Relaxed point defects in Sc2Ge3Cl6Br6 (P-31m)

Each is one defect in a periodic cell, named by the atoms that it adds and removes. Nearby atoms may have rearranged, and its site needn't be the most stable one. Unless it was free, the lattice is the bulk crystal's, which may come from another functional.

Ga in place of one Ge atom (Br18Cl18GaGe8Sc6, charge +1), loosely relaxed in r2SCAN+rVV10:
51
Lattice="9.9629 5.7521 0 0 11.5041 0 0 0 12.365" pbc="T T T"
Sc 3.32 9.589 0.012
Cl 2.093 3.627 1.388
Cl 5.778 5.748 1.378
Cl 2.088 7.875 1.398
Cl 8.734 7.88 1.389
Cl 5.419 9.376 1.4
Cl 2.454 11.512 1.401
Cl 9.098 11.505 1.388
Cl 5.418 13.635 1.376
Cl 8.731 15.134 1.379
Br 4.43 3.823 4.496
Br 7.736 5.727 4.502
Br 4.438 7.635 4.502
Br 1.082 9.584 4.493
Br 4.449 11.511 4.495
Br 7.735 13.411 4.497
Br 1.017 2.069 4.631
Br 1.01 5.572 4.624
Br 7.925 9.581 4.637
Ge 6.638 15.324 6.112
Ge 3.365 5.771 6.17
Ge 6.591 7.63 6.188
Ge 3.319 9.583 6.241
Ga 9.959 9.578 6.177
Ge 6.598 11.52 6.18
Ge 3.361 13.389 6.172
Ge 9.959 13.468 6.175
Ge 9.954 17.196 6.18
Br 2.027 3.829 7.722
Br 8.954 7.832 7.732
Br 8.942 11.329 7.734
Br 5.506 5.768 7.862
Br 2.216 7.67 7.863
Br 5.525 9.585 7.863
Br 2.219 11.492 7.858
Br 5.519 13.394 7.851
Br 8.874 15.346 7.865
Cl 1.228 2.128 10.969
Cl 4.544 3.625 10.961
Cl 0.864 5.754 10.97
Cl 7.507 5.76 10.955
Cl 4.544 7.883 10.983
Cl 1.233 9.38 10.981
Cl 7.868 9.379 10.972
Cl 4.186 11.5 10.982
Cl 7.873 13.627 10.957
Sc 6.644 3.836 12.348
Sc 3.32 1.918 12.362
Sc 0 3.834 12.362
Sc 6.642 7.67 12.362
Sc 9.961 13.424 12.362

Ga in place of one Ge atom (Br48Cl48GaGe23Sc16, charge -1), relaxed in r2SCAN+rVV10:
136
Lattice="-9.9629 -5.7521 -12.365 -9.9629 -5.7521 12.365 -16.6048 5.7521 0" pbc="T T T"
Cl -17.828 -3.632 -10.984
Cl -21.154 -2.123 -10.984
Cl -24.122 -0.001 -10.985
Br -18.808 -5.772 -7.874
Br -12.331 -5.759 -7.925
Br -22.11 -3.873 -7.871
Br -15.54 -3.833 -7.875
Br -8.777 -3.705 -7.923
Br -25.384 -2.062 -7.93
Br -18.843 -1.922 -7.881
Br -12.169 -1.932 -7.882
Br -22.154 -0.005 -7.882
Ge -16.591 -5.757 -6.195
Ge -13.243 -3.864 -6.183
Ge -26.567 -3.799 -6.188
Ge -19.927 -3.83 -6.183
Ge -9.96 -1.968 -6.18
Ge -29.848 -1.902 -6.182
Ge -23.283 -1.9 -6.186
Ge -16.599 -1.932 -6.182
Ga -26.566 -0.009 -6.183
Ge -19.936 -0.005 -6.172
Ge -13.274 -0.019 -6.173
Ge -23.284 1.888 -6.178
Br -17.701 -7.673 -4.487
Br -14.374 -5.757 -4.484
Br -21.033 -5.75 -4.489
Br -31.027 -3.866 -4.491
Br -24.358 -3.829 -4.485
Br -17.685 -3.838 -4.484
Br -20.989 -1.93 -4.492
Br -14.417 -1.888 -4.495
Br -7.753 -1.933 -4.482
Br -17.719 0.011 -4.492
Br -11.083 0.037 -4.493
Br -20.99 1.93 -4.491
Br -11.144 -3.705 -4.44
Br -27.753 -2.06 -4.441
Br -24.196 -0.001 -4.439
Cl -18.704 -9.387 -1.382
Cl -22.024 -7.869 -1.388
Cl -15.371 -7.88 -1.387
Cl -32.334 -5.751 -1.388
Cl -25.699 -5.75 -1.381
Cl -19.06 -5.75 -1.387
Cl -12.409 -5.752 -1.38
Cl -28.677 -3.656 -1.352
Cl -22.022 -3.628 -1.381
Cl -15.376 -3.629 -1.381
Cl -8.741 -3.633 -1.379
Cl -25.344 -2.119 -1.38
Cl -18.703 -2.121 -1.382
Cl -12.072 -2.098 -1.352
Cl -5.417 -2.132 -1.387
Cl -22.347 -0.001 -1.351
Cl -15.74 -0.004 -1.388
Cl -9.094 -0.002 -1.38
Cl -18.704 2.119 -1.388
Cl -12.052 2.126 -1.386
Cl -15.382 3.636 -1.382
Sc -23.246 -9.585 -0.007
Sc -26.568 -7.67 0
Sc -19.928 -7.67 -0.006
Sc -13.284 -7.668 0.006
Sc -33.208 -3.837 -0.006
Sc -26.565 -3.835 0.007
Sc -19.925 -3.835 0
Sc -13.285 -3.838 0.007
Sc -6.643 -3.834 0.007
Sc -23.248 -1.919 0.007
Sc -16.607 -1.918 -0.001
Sc -9.961 -1.917 0.008
Sc -3.32 -1.918 -0.006
Sc -16.607 1.918 -0.009
Sc -9.961 1.918 0.001
Sc -13.282 3.837 -0.007
Cl -14.494 2.096 1.349
Cl -21.149 -9.387 1.38
Cl -24.471 -7.877 1.38
Cl -17.817 -7.85 1.352
Cl -27.433 -5.755 1.387
Cl -20.795 -5.755 1.381
Cl -14.159 -5.754 1.387
Cl -31.121 -3.625 1.387
Cl -24.469 -3.635 1.388
Cl -17.829 -3.633 1.381
Cl -11.185 -3.636 1.381
Cl -27.789 -2.118 1.383
Cl -21.151 -2.129 1.387
Cl -14.515 -2.126 1.385
Cl -7.864 -2.119 1.388
Cl -24.124 -0.001 1.383
Cl -17.473 0.002 1.38
Cl -10.828 0.003 1.387
Cl -4.22 0.001 1.352
Cl -21.151 2.132 1.388
Cl -17.827 3.633 1.379
Br -15.463 -7.649 4.493
Br -25.457 -5.764 4.488
Br -18.803 -5.716 4.491
Br -12.167 -5.744 4.486
Br -15.487 -3.856 4.491
Br -28.788 -3.84 4.486
Br -22.135 -3.845 4.488
Br -8.871 -3.841 4.487
Br -25.465 -1.916 4.484
Br -18.806 -1.901 4.484
Br -12.179 -1.917 4.497
Br -5.574 -1.938 4.491
Br -22.137 0 4.487
Br -15.482 -0.049 4.493
Br -18.812 1.922 4.481
Ge -16.609 -5.767 6.17
Ge -26.569 -3.843 6.182
Ge -19.918 -3.849 6.183
Ge -13.286 -3.842 6.182
Ge -29.897 -1.928 6.182
Ge -23.242 -1.923 6.183
Ge -16.61 -1.916 6.182
Ge -9.957 -1.919 6.183
Ge -26.566 -0.005 6.182
Ge -19.918 0.004 6.193
Ge -13.29 0.007 6.174
Ge -23.235 1.918 6.182
Br -14.392 -5.762 7.878
Br -17.723 -3.861 7.881
Br -24.349 -3.846 7.869
Br -11.063 -3.845 7.881
Br -27.655 -1.92 7.877
Br -21.04 -1.906 7.873
Br -14.393 -1.917 7.876
Br -24.361 -0.018 7.878
Br -17.725 -0.048 7.873
Cl -12.407 -5.751 10.982
Cl -15.379 -3.624 10.977
Cl -18.702 -2.12 10.984

Ga in place of one Ge atom (Br48Cl48GaGe23Sc16, atomic moments summing to 0.8 μB), relaxed in r2SCAN+rVV10:
136
Lattice="-9.9629 -5.7521 -12.365 -9.9629 -5.7521 12.365 -16.6048 5.7521 0" pbc="T T T"
Cl -17.83 -3.63 -10.982
Cl -21.15 -2.122 -10.982
Cl -24.118 0 -10.981
Br -18.815 -5.75 -7.869
Br -22.146 -3.835 -7.872
Br -15.492 -3.843 -7.874
Br -18.817 -1.914 -7.87
Br -12.178 -1.915 -7.876
Br -22.134 -0.002 -7.873
Br -12.128 -5.753 -7.847
Br -8.877 -3.878 -7.848
Br -25.481 -1.879 -7.846
Ge -16.601 -5.753 -6.183
Ge -26.566 -3.827 -6.181
Ge -19.929 -3.832 -6.182
Ge -13.272 -3.842 -6.184
Ge -29.879 -1.915 -6.182
Ge -23.254 -1.914 -6.181
Ge -16.597 -1.923 -6.183
Ge -9.96 -1.929 -6.185
Ga -26.566 -0.002 -6.182
Ge -19.926 -0.001 -6.182
Ge -13.281 -0.004 -6.183
Ge -23.251 1.912 -6.183
Br -17.707 -7.668 -4.493
Br -21.036 -5.753 -4.493
Br -14.393 -5.754 -4.492
Br -11.046 -3.877 -4.52
Br -30.986 -3.838 -4.49
Br -24.35 -3.84 -4.489
Br -17.711 -3.84 -4.495
Br -27.65 -1.879 -4.517
Br -21.035 -1.912 -4.492
Br -14.381 -1.92 -4.493
Br -7.745 -1.915 -4.493
Br -24.398 -0.002 -4.519
Br -17.712 -0.005 -4.496
Br -11.072 -0.01 -4.494
Br -21.035 1.908 -4.49
Cl -18.7 -9.381 -1.382
Cl -22.021 -7.874 -1.381
Cl -15.381 -7.874 -1.382
Cl -32.34 -5.752 -1.382
Cl -25.697 -5.752 -1.383
Cl -19.055 -5.752 -1.381
Cl -12.413 -5.751 -1.385
Cl -28.661 -3.625 -1.388
Cl -22.022 -3.63 -1.383
Cl -15.38 -3.63 -1.383
Cl -8.738 -3.631 -1.385
Cl -25.343 -2.12 -1.384
Cl -18.701 -2.122 -1.383
Cl -12.056 -2.126 -1.388
Cl -5.416 -2.12 -1.382
Cl -22.381 0.001 -1.387
Cl -15.734 0.002 -1.382
Cl -9.092 0.001 -1.383
Cl -18.701 2.123 -1.382
Cl -12.06 2.122 -1.381
Cl -15.379 3.629 -1.382
Sc -23.246 -9.587 0.002
Sc -16.605 -9.587 0.002
Sc -26.567 -7.67 0
Sc -19.926 -7.67 0.002
Sc -13.283 -7.669 -0.002
Sc -26.568 -3.834 -0.002
Sc -19.926 -3.834 0
Sc -13.283 -3.835 -0.002
Sc -6.642 -3.834 -0.002
Sc -23.247 -1.917 -0.002
Sc -16.604 -1.917 0
Sc -9.962 -1.918 -0.002
Sc -3.321 -1.918 0.002
Sc -16.605 1.918 0.002
Sc -9.963 1.917 0
Sc -13.284 3.835 0.002
Cl -21.15 -9.384 1.384
Cl -24.472 -7.874 1.383
Cl -17.832 -7.879 1.388
Cl -27.439 -5.752 1.381
Cl -20.797 -5.752 1.383
Cl -14.153 -5.752 1.382
Cl -31.112 -3.63 1.381
Cl -24.472 -3.63 1.381
Cl -17.83 -3.629 1.382
Cl -11.189 -3.629 1.382
Cl -27.793 -2.123 1.382
Cl -21.151 -2.121 1.382
Cl -14.508 -2.122 1.381
Cl -7.867 -2.122 1.382
Cl -24.116 0 1.382
Cl -17.476 -0.001 1.383
Cl -10.833 -0.002 1.381
Cl -4.187 0 1.388
Cl -21.152 2.121 1.382
Cl -14.512 2.126 1.387
Cl -17.83 3.631 1.385
Br -15.504 -7.669 4.49
Br -25.454 -5.754 4.492
Br -18.812 -5.759 4.49
Br -12.173 -5.754 4.495
Br -28.782 -3.838 4.493
Br -22.139 -3.839 4.492
Br -15.5 -3.836 4.496
Br -8.852 -3.838 4.496
Br -25.462 -1.913 4.491
Br -18.82 -1.916 4.495
Br -12.177 -1.913 4.493
Br -5.529 -1.91 4.491
Br -22.133 0 4.493
Br -15.492 0.007 4.492
Br -18.819 1.913 4.492
Ge -16.605 -5.756 6.183
Ge -26.564 -3.837 6.181
Ge -19.924 -3.843 6.181
Ge -13.281 -3.835 6.184
Ge -29.892 -1.923 6.183
Ge -23.246 -1.921 6.181
Ge -16.603 -1.913 6.183
Ge -9.961 -1.919 6.184
Ge -26.566 -0.001 6.182
Ge -19.923 0.001 6.182
Ge -13.284 0.001 6.182
Ge -23.239 1.919 6.182
Br -14.394 -5.755 7.871
Br -24.35 -3.842 7.872
Br -17.708 -3.838 7.87
Br -11.066 -3.841 7.874
Br -27.674 -1.917 7.869
Br -21.028 -1.92 7.868
Br -14.388 -1.916 7.872
Br -24.354 -0.001 7.869
Br -17.716 0.004 7.874
Cl -12.415 -5.752 10.983
Cl -15.38 -3.631 10.983
Cl -18.701 -2.122 10.982
